Relaxed structures from a DFT study of randomly placed Si atoms on Hf sites in HfSi (Pnma); 6.2 per 100 lattice sites, or 12% of the Hf sites

They can include metastable forms, forms that only their symmetry keeps from distorting, and reference structures, such as a clean host or a free molecule. Many lattices were held, and may come from another functional. Learned potentials proposed many of the starting structures, and made any amorphous part.

A periodic cell (84 Hf and 108 Si atoms), relaxed in PBEsol with the lattice free:
192
Lattice="-13.6713 -0.0247 -0.0222 -0.0265 -14.9666 0.0386 0.0256 -0.041 15.6515" pbc="T T T"
Si -12.907 -6.655 0.394
Hf -12.441 -2.765 0.636
Hf -12.474 -14.031 0.668
Hf -5.652 -14.034 0.68
Si -10.535 -12.162 0.744
Hf -12.477 -10.342 0.695
Hf -5.655 -10.279 0.672
Hf -5.632 -6.548 0.691
Si -10.617 -4.723 0.7
Hf -5.624 -2.811 0.651
Si -10.517 -0.93 0.701
Si -3.685 -0.948 0.746
Si -3.727 -12.145 0.772
Si -3.716 -8.416 0.763
Si -10.665 -8.345 0.775
Si -3.7 -4.67 0.758
Si -0.132 -4.75 1.76
Si -0.326 -12.159 1.914
Si -7.146 -12.147 1.895
Si -7.143 -8.411 1.909
Si -0.227 -8.369 1.931
Si -7.124 -4.674 1.889
Hf -9.047 -2.809 1.936
Si -7.121 -0.941 1.859
Si -0.274 -0.895 1.898
Hf -9.064 -14.03 1.962
Hf -2.238 -14.032 1.98
Hf -9.071 -10.269 1.967
Hf -2.216 -10.258 1.965
Hf -9.031 -6.532 1.974
Hf -2.218 -6.541 1.955
Hf -2.149 -2.836 1.994
Hf -11.413 -4.692 3.226
Hf -11.444 -0.907 3.236
Si -6.574 -14.034 3.345
Hf -4.671 -12.171 3.294
Hf -11.45 -12.149 3.252
Hf -4.62 -8.415 3.274
Hf -4.657 -4.693 3.265
Si -13.291 -2.782 3.263
Si -6.533 -2.798 3.326
Hf -4.614 -0.926 3.276
Si -13.482 -13.977 3.426
Si -13.486 -10.364 3.405
Si -6.548 -10.272 3.363
Hf -11.564 -8.346 3.355
Si -6.537 -6.562 3.376
Si -13.582 -6.3 3.554
Si -9.977 -14.038 4.481
Si -3.047 -13.975 4.541
Si -3.003 -10.425 4.495
Si -10.009 -10.23 4.471
Si -9.942 -6.528 4.479
Si -3.046 -6.438 4.506
Hf -8.014 -4.67 4.55
Si -9.963 -2.816 4.481
Si -3.131 -2.849 4.496
Hf -8.044 -0.936 4.529
Hf -8.064 -12.142 4.553
Hf -8.059 -8.418 4.605
Hf -1.211 -8.384 4.57
Hf -1.184 -0.977 4.578
Si -0.972 -4.108 4.68
Si -0.959 -12.151 5.04
Si -3.645 -8.425 5.712
Si -10.522 -12.138 5.833
Hf -12.476 -14.008 5.938
Hf -5.692 -14.043 5.859
Hf -12.522 -10.344 5.91
Hf -5.64 -10.272 5.908
Si -12.729 -7.065 5.89
Hf -5.659 -6.585 5.933
Si -10.61 -4.736 5.91
Hf -12.458 -2.805 5.852
Hf -5.631 -2.817 5.852
Si -10.554 -0.941 5.927
Si -3.704 -0.93 5.937
Si -3.784 -12.191 6.007
Si -10.62 -8.384 5.989
Si -3.766 -4.702 5.991
Si -0.19 -4.854 6.965
Si -7.148 -0.968 7.044
Si -7.18 -12.137 7.086
Si -7.151 -4.672 7.066
Hf -2.2 -2.85 7.136
Hf -9.058 -2.821 7.128
Si -0.262 -0.935 7.148
Hf -9.12 -14.034 7.179
Hf -2.213 -14.033 7.198
Hf -9.115 -10.299 7.192
Hf -2.313 -10.301 7.193
Si -0.418 -8.455 7.198
Si -7.161 -8.433 7.153
Hf -9.041 -6.566 7.178
Hf -2.357 -6.571 7.242
Si -0.273 -12.18 7.293
Si -4.456 -8.478 7.849
Si -11.112 -12.255 8.139
Si -6.654 -14.046 8.418
Hf -4.687 -12.26 8.534
Si -13.317 -10.354 8.515
Hf -11.6 -8.292 8.515
Hf -11.475 -4.772 8.454
Hf -4.673 -4.681 8.492
Si -13.473 -2.953 8.525
Hf -11.45 -1.085 8.48
Hf -4.66 -0.938 8.493
Si -13.254 -14.034 8.633
Si -6.506 -10.309 8.573
Si -6.604 -2.831 8.57
Si -6.884 -6.362 8.834
Si -0.031 -6.35 8.805
Si -10.215 -10.402 9.646
Si -3.093 -14.079 9.714
Si -10.091 -14.044 9.71
Si -3.339 -10.237 9.667
Si -9.884 -6.547 9.745
Si -9.821 -2.971 9.692
Si -3.067 -2.882 9.724
Hf -8.062 -12.201 9.786
Hf -1.239 -12.144 9.847
Hf -8.166 -8.579 9.8
Hf -1.244 -8.47 9.788
Si -3.294 -6.695 9.806
Hf -1.171 -0.954 9.772
Hf -8.029 -0.902 9.75
Si -5.391 -7.924 9.954
Si -7.69 -4.476 10.205
Si -1.072 -4.597 10.26
Si -6.004 -14.047 10.68
Si -12.688 -9.862 10.755
Hf -5.663 -10.322 11.15
Hf -12.509 -6.592 11.143
Hf -12.469 -2.894 11.051
Hf -5.582 -2.864 11.1
Si -10.473 -1.052 11.118
Si -3.747 -0.919 11.14
Hf -12.443 -14.2 11.151
Si -3.883 -12.349 11.156
Si -10.653 -12.17 11.19
Si -10.583 -8.465 11.195
Si -10.552 -4.752 11.169
Si -3.832 -4.84 11.167
Si -3.007 -9.182 11.804
Si -13.578 -12.051 12.101
Si -7.071 -12.25 12.304
Si -7.078 -8.387 12.296
Hf -2.182 -2.865 12.346
Si -0.271 -0.999 12.318
Si -7.027 -0.946 12.266
Hf -9.063 -14.084 12.395
Hf -2.147 -14.062 12.414
Hf -9.023 -10.346 12.417
Si -0.37 -8.533 12.351
Hf -9.028 -6.562 12.414
Hf -2.176 -6.577 12.391
Si -6.952 -4.802 12.398
Si -0.239 -4.697 12.448
Hf -8.974 -2.897 12.372
Si -2.131 -11.247 12.553
Hf -4.609 -12.189 13.737
Hf -11.45 -8.439 13.749
Si -13.416 -6.634 13.717
Hf -11.434 -4.736 13.706
Hf -4.574 -4.696 13.738
Hf -11.401 -0.992 13.661
Hf -4.579 -0.998 13.696
Si -13.373 -14.068 13.765
Si -6.528 -14.076 13.793
Hf -11.412 -12.217 13.759
Si -13.347 -10.345 13.832
Si -6.578 -10.312 13.776
Hf -4.635 -8.452 13.755
Si -6.486 -6.609 13.812
Si -13.334 -2.84 13.786
Si -6.519 -2.847 13.772
Si -9.942 -14.083 14.936
Si -3.114 -10.305 14.938
Si -9.936 -6.579 14.934
Si -3.103 -6.584 14.931
Si -9.91 -2.865 14.921
Si -3.071 -2.834 14.929
Si -3.122 -14.078 14.95
Hf -8.025 -12.21 15.018
Hf -1.204 -12.194 15.022
Si -9.943 -10.31 14.966
Hf -8.036 -8.441 15.038
Hf -7.989 -4.731 15.013
Hf -1.173 -4.712 15.002
Hf -7.996 -0.969 14.977
Hf -1.156 -0.953 15.007
Hf -1.181 -8.453 15.06

A periodic cell (84 Hf and 108 Si atoms), relaxed in PBEsol with the lattice free:
192
Lattice="-13.7051 -0.0148 0.0007 -0.0115 -11.1649 -10.4493 -0.0127 -11.1874 10.4733" pbc="T T T"
Si -1.566 -10.259 -9.131
Si -0.202 -12.304 -8.573
Hf -9.061 -10.305 -8.496
Si -7.063 -12.124 -8.396
Si -3.277 -9.681 -7.531
Hf -11.527 -12.176 -7.185
Si -13.458 -10.292 -7.165
Hf -11.479 -8.43 -7.22
Hf -4.603 -12.118 -7.135
Si -6.524 -10.261 -7.068
Si -6.519 -13.985 -6.988
Si -5.091 -8.43 -6.48
Si -0.506 -12.94 -6.181
Si -12.367 -14.933 -6.106
Si -9.978 -14.016 -5.97
Si -9.985 -6.542 -5.98
Si -3.103 -13.936 -5.864
Si -1.994 -11.033 -5.9
Si -9.999 -10.305 -5.949
Hf -8.051 -8.403 -5.866
Hf -1.19 -8.357 -5.898
Si -3.217 -6.556 -5.881
Hf -7.995 -15.877 -5.759
Hf -1.21 -15.776 -5.811
Hf -8.029 -12.109 -5.816
Hf -12.534 -10.313 -4.586
Si -3.6 -8.524 -4.585
Hf -12.494 -6.544 -4.573
Si -3.836 -15.887 -4.493
Hf -5.65 -13.916 -4.484
Si -10.645 -12.2 -4.499
Si -3.71 -12.043 -4.463
Hf -5.665 -10.239 -4.49
Si -10.604 -8.428 -4.518
Hf -5.633 -6.545 -4.536
Si -10.594 -15.766 -4.449
Si -0.269 -12.194 -3.377
Si -0.319 -4.658 -3.354
Hf -2.154 -17.629 -3.276
Si -7.091 -15.827 -3.269
Si -0.21 -15.722 -3.336
Si -7.154 -12.078 -3.256
Hf -9.105 -10.26 -3.257
Si -7.177 -8.4 -3.311
Si -0.287 -8.381 -3.324
Hf -9.092 -6.56 -3.327
Hf -2.249 -6.538 -3.261
Si -7.157 -4.677 -3.347
Hf -9.084 -17.691 -3.234
Hf -9.04 -13.963 -3.221
Hf -2.269 -13.982 -3.202
Hf -2.211 -10.245 -3.19
Si -4.491 -8.071 -2.358
Hf -11.531 -8.405 -1.966
Hf -11.486 -4.677 -2.037
Hf -4.671 -4.648 -1.957
Hf -11.479 -19.562 -1.937
Si -13.407 -17.673 -1.869
Si -6.486 -17.745 -1.913
Hf -11.473 -15.821 -1.919
Hf -4.63 -15.8 -1.922
Hf -11.503 -12.128 -1.947
Hf -4.63 -12.142 -1.908
Si -13.437 -10.299 -1.873
Si -13.524 -2.867 -1.859
Si -13.418 -13.965 -1.831
Si -6.588 -13.947 -1.825
Si -6.433 -10.166 -1.845
Si -13.498 -6.468 -1.828
Si -6.688 -6.495 -1.82
Si -6.724 -2.814 -1.832
Si -3.245 -17.804 -0.849
Si -9.919 -6.557 -0.805
Si -9.849 -2.731 -0.848
Si -9.924 -21.498 -0.72
Si -3.249 -21.292 -0.714
Si -10.007 -17.691 -0.704
Si -9.973 -13.969 -0.708
Si -3.141 -13.983 -0.658
Si -10.04 -10.267 -0.724
Si -3.246 -10.169 -0.729
Si -3.093 -6.487 -0.73
Si -3.068 -2.832 -0.705
Hf -1.227 -0.868 -0.684
Hf -8.079 -19.504 -0.645
Hf -1.168 -19.54 -0.63
Hf -8.051 -15.855 -0.635
Hf -1.226 -15.835 -0.641
Hf -8.074 -12.082 -0.622
Hf -1.233 -12.097 -0.598
Hf -8.11 -8.469 -0.647
Hf -1.178 -8.41 -0.614
Si -7.62 -4.622 -0.258
Si -7.906 -1.406 -0.092
Si -0.968 -4.75 -0.024
Si -10.358 -4.646 0.405
Hf -5.674 -17.705 0.636
Hf -5.699 -6.496 0.646
Hf -12.438 -2.913 0.552
Hf -12.518 -21.45 0.663
Hf -5.649 -21.404 0.666
Si -10.568 -19.603 0.715
Hf -12.467 -17.698 0.673
Hf -12.517 -13.993 0.704
Hf -5.621 -13.994 0.685
Si -10.595 -12.119 0.744
Hf -12.527 -10.251 0.683
Hf -5.652 -10.249 0.719
Si -10.599 -8.374 0.714
Hf -12.5 -6.461 0.701
Si -3.726 -4.661 0.729
Hf -5.656 -2.821 0.686
Si -10.612 -0.958 0.707
Si -3.656 -0.903 0.746
Si -3.598 -15.958 0.773
Si -10.562 -15.833 0.751
Si -3.709 -12.086 0.756
Si -3.725 -8.345 0.755
Si -3.57 -19.473 0.887
Si -7.147 -19.588 1.888
Si -0.313 -19.472 1.939
Si -0.42 -15.926 1.914
Si -7.159 -15.833 1.893
Si -7.144 -12.11 1.906
Si -0.302 -12.105 1.922
Si -7.177 -8.375 1.869
Si -0.278 -8.352 1.917
Hf -9.088 -6.479 1.943
Hf -9.055 -2.847 1.923
Hf -9.08 -17.734 1.977
Hf -9.078 -13.964 1.975
Hf -2.235 -13.943 1.988
Hf -9.093 -10.242 1.974
Hf -2.224 -10.214 1.997
Hf -2.16 -6.465 1.966
Hf -2.216 -2.857 1.968
Si -7.082 -4.67 2.059
Si -0.11 -4.483 2.199
Si -2.336 -17.857 2.387
Si -11.185 -4.753 2.559
Si -6.501 -17.713 3.312
Hf -11.475 -15.835 3.257
Hf -4.61 -15.834 3.261
Si -13.437 -14.002 3.345
Hf -11.502 -12.115 3.28
Hf -4.633 -12.097 3.299
Hf -11.474 -8.405 3.281
Hf -4.61 -8.383 3.288
Hf -4.593 -4.67 3.294
Si -13.346 -17.686 3.395
Si -6.556 -13.985 3.358
Si -13.432 -10.248 3.367
Si -6.574 -10.23 3.373
Si -6.519 -6.562 3.372
Si -13.355 -6.519 3.381
Si -9.995 -13.986 4.489
Si -3.142 -13.976 4.516
Si -9.992 -10.263 4.516
Si -3.111 -6.509 4.496
Si -10.062 -6.448 4.483
Hf -8.045 -15.867 4.571
Hf -1.226 -15.858 4.581
Hf -8.065 -12.121 4.58
Hf -1.219 -12.104 4.598
Si -3.141 -10.199 4.565
Hf -8.09 -8.368 4.598
Hf -1.2 -8.361 4.593
Si -10.589 -15.86 5.933
Hf -12.528 -14 5.875
Hf -5.649 -13.992 5.89
Hf -5.643 -10.272 5.885
Hf -12.511 -10.235 5.889
Si -6.199 -6.626 5.874
Hf -12.484 -6.485 5.911
Si -3.739 -15.835 5.999
Si -10.612 -12.132 5.963
Si -3.722 -12.108 5.98
Si -10.563 -8.371 5.958
Si -3.879 -8.215 6.024
Hf -9.09 -13.997 7.109
Si -7.138 -12.126 7.108
Si -0.309 -12.1 7.126
Si -0.288 -8.355 7.127
Hf -2.253 -13.958 7.2
Hf -9.119 -10.279 7.175
Hf -2.269 -10.188 7.218
Si -7.173 -8.476 7.161
Si -5.168 -9.367 8.433
Hf -11.552 -12.13 8.496
Hf -4.681 -12.124 8.514
Si -13.404 -10.245 8.564
Si -7.25 -10.797 9.088

A periodic cell (84 Hf and 108 Si atoms), relaxed in PBEsol with the lattice free:
192
Lattice="6.8247 -11.1749 0.0225 13.6802 7.4688 0.0696 0.0725 0.0128 15.6923" pbc="T T T"
Si 7.768 -2.743 0.089
Si 7.67 0.797 0.199
Hf 7.946 -10.179 0.704
Si 10.087 -8.492 0.744
Hf 8.059 -6.568 0.689
Si 3.123 -4.614 0.731
Si 3.059 -0.885 0.674
Hf 14.866 0.963 0.744
Si 9.893 2.678 0.73
Hf 14.835 4.671 0.716
Hf 14.905 -6.4 0.766
Si 9.9 -4.556 0.782
Hf 14.878 -2.756 0.773
Si 9.659 -0.814 0.779
Si 16.82 -4.602 0.858
Si 16.818 -0.843 0.87
Si 6.95 -1.064 1.712
Si 6.683 -4.573 1.849
Si 6.742 2.616 1.794
Si 6.51 -8.337 1.935
Hf 11.541 -6.602 1.924
Hf 4.638 -6.439 1.996
Si 13.357 -4.621 1.978
Hf 4.643 -2.783 1.987
Hf 11.497 -2.726 1.978
Hf 11.525 0.929 2.016
Si 13.381 2.828 1.957
Hf 11.438 4.661 2.006
Si 13.36 6.552 1.953
Hf 18.282 -2.734 2.103
Si 4.755 0.087 2.093
Si 13.48 -0.897 2.17
Hf 2.267 -0.911 3.238
Hf 9.066 -8.348 3.272
Hf 9.077 -4.661 3.329
Hf 9.095 2.84 3.336
Hf 15.922 2.849 3.343
Si 7.143 -10.224 3.368
Si 7.132 -6.49 3.362
Si 13.91 -6.492 3.412
Hf 15.902 -4.639 3.37
Si 7.174 -2.803 3.401
Hf 9.121 -0.949 3.366
Hf 15.899 -0.917 3.397
Si 7.245 0.909 3.418
Si 13.985 4.699 3.405
Si 13.864 -2.855 3.535
Si 14.019 1.009 3.463
Si 10.691 -6.441 4.513
Si 10.771 -2.909 4.55
Si 3.729 -2.78 4.51
Si 3.735 0.976 4.469
Si 10.587 0.976 4.527
Hf 5.636 -8.366 4.603
Hf 5.647 -4.637 4.595
Si 17.388 -2.776 4.616
Hf 5.66 -0.916 4.565
Si 17.393 0.963 4.592
Hf 5.689 2.75 4.551
Si 10.574 4.681 4.564
Hf 12.5 6.55 4.649
Hf 12.524 -0.849 4.689
Hf 12.504 2.831 4.664
Si 12.863 -4.742 5.052
Hf 8.054 -10.229 5.894
Hf 8.032 -6.504 5.881
Hf 8.081 -2.764 5.944
Si 3.15 -0.911 5.929
Si 10.068 -0.95 5.898
Hf 14.888 4.683 5.942
Si 9.982 -8.337 5.968
Hf 14.878 -6.511 5.961
Si 9.963 -4.653 6.046
Si 3.137 -4.64 5.972
Hf 14.872 -2.808 6.004
Hf 8.1 0.917 5.958
Hf 14.899 0.959 5.996
Si 9.993 2.805 6.031
Si 16.816 -4.65 6.064
Si 16.8 -0.919 6.059
Si 6.539 -8.399 7.106
Si 6.542 -4.611 7.123
Si 6.54 -0.917 7.114
Si 6.563 2.797 7.107
Hf 4.609 -6.516 7.197
Hf 11.505 -6.493 7.219
Hf 4.626 -2.772 7.189
Si 13.408 -0.922 7.221
Hf 4.621 0.961 7.173
Si 13.393 2.806 7.207
Si 13.412 6.547 7.17
Si 13.455 -4.646 7.349
Hf 11.488 -2.812 7.286
Hf 18.3 -2.782 7.284
Hf 11.462 0.924 7.284
Hf 11.478 4.668 7.271
Si 9.393 -1.062 8.179
Si 7.063 -6.511 8.449
Hf 9.046 -8.313 8.53
Hf 2.248 -0.93 8.451
Si 7.197 0.93 8.546
Hf 9.087 2.843 8.535
Si 7.162 -10.235 8.613
Hf 9.042 -4.72 8.615
Hf 15.929 -4.65 8.61
Si 7.254 -2.721 8.589
Hf 15.923 -0.915 8.59
Hf 15.919 2.814 8.572
Si 13.998 4.665 8.645
Si 13.994 -6.528 8.687
Si 14.002 -2.761 8.718
Si 13.996 0.952 8.681
Si 3.752 -2.825 9.694
Si 3.707 0.988 9.686
Hf 5.684 -8.355 9.832
Si 10.621 -6.505 9.781
Hf 5.678 -4.664 9.813
Si 10.516 -2.793 9.822
Si 17.431 -2.782 9.822
Hf 5.636 -0.916 9.793
Si 10.464 0.919 9.784
Si 17.405 0.957 9.832
Hf 5.642 2.794 9.794
Si 10.576 4.652 9.849
Hf 12.516 6.514 9.822
Hf 12.505 -0.894 9.915
Hf 12.511 2.812 9.911
Hf 12.524 -4.638 9.96
Si 7.785 -6.576 10.691
Si 7.952 0.329 10.827
Si 3.192 -0.931 10.977
Hf 8.063 -2.689 11.146
Hf 8.073 -10.313 11.152
Si 9.889 -8.291 11.213
Hf 14.913 -6.474 11.178
Si 3.124 -4.637 11.205
Hf 14.9 -2.791 11.208
Hf 14.923 0.936 11.209
Hf 14.901 4.727 11.198
Si 9.941 -4.732 11.322
Si 16.934 -4.59 11.329
Si 16.89 -0.956 11.3
Si 10.022 -0.888 11.336
Si 9.861 2.755 11.273
Si 7.144 2.315 12.008
Si 6.655 -4.677 12.303
Hf 4.498 0.926 12.34
Si 6.671 -8.339 12.355
Hf 4.636 -6.48 12.449
Hf 4.608 -2.749 12.394
Si 13.416 -0.912 12.436
Si 6.509 -0.765 12.425
Si 12.818 6.959 12.416
Hf 11.637 -6.61 12.53
Si 13.465 -4.662 12.508
Hf 11.511 -2.807 12.499
Hf 11.537 1.008 12.478
Si 13.485 2.846 12.458
Hf 11.469 4.588 12.525
Si 18.272 -2.265 13.022
Si 2.385 -1.067 13.132
Si 7.027 -2.692 13.627
Hf 9.022 -8.281 13.733
Si 7.5 -10.497 13.837
Si 14.357 -6.6 13.797
Hf 15.977 -0.873 13.835
Hf 9.007 -0.79 13.841
Hf 15.922 2.796 13.827
Si 14.034 4.798 13.816
Si 7.147 -6.423 13.864
Hf 9.028 -4.487 13.864
Hf 15.983 -4.494 13.851
Si 13.949 -2.708 13.918
Si 13.93 0.924 13.922
Si 9.791 2.441 13.981
Si 6.349 1.644 14.141
Si 3.52 0.888 14.806
Si 3.654 -2.693 14.92
Si 10.514 -6.459 14.975
Si 11.272 0.447 15.044
Si 10.52 4.688 15.047
Hf 5.719 -8.336 15.064
Hf 12.54 -4.658 15.092
Hf 5.685 -4.536 15.066
Si 10.684 -2.613 15.065
Hf 5.662 -0.833 15.1
Si 17.481 1.005 15.072
Hf 12.52 2.879 15.117
Hf 12.493 6.57 15.136
Si 17.44 -2.71 15.209
Si 12.699 -7.504 15.25
Si 12.911 -1.136 15.655
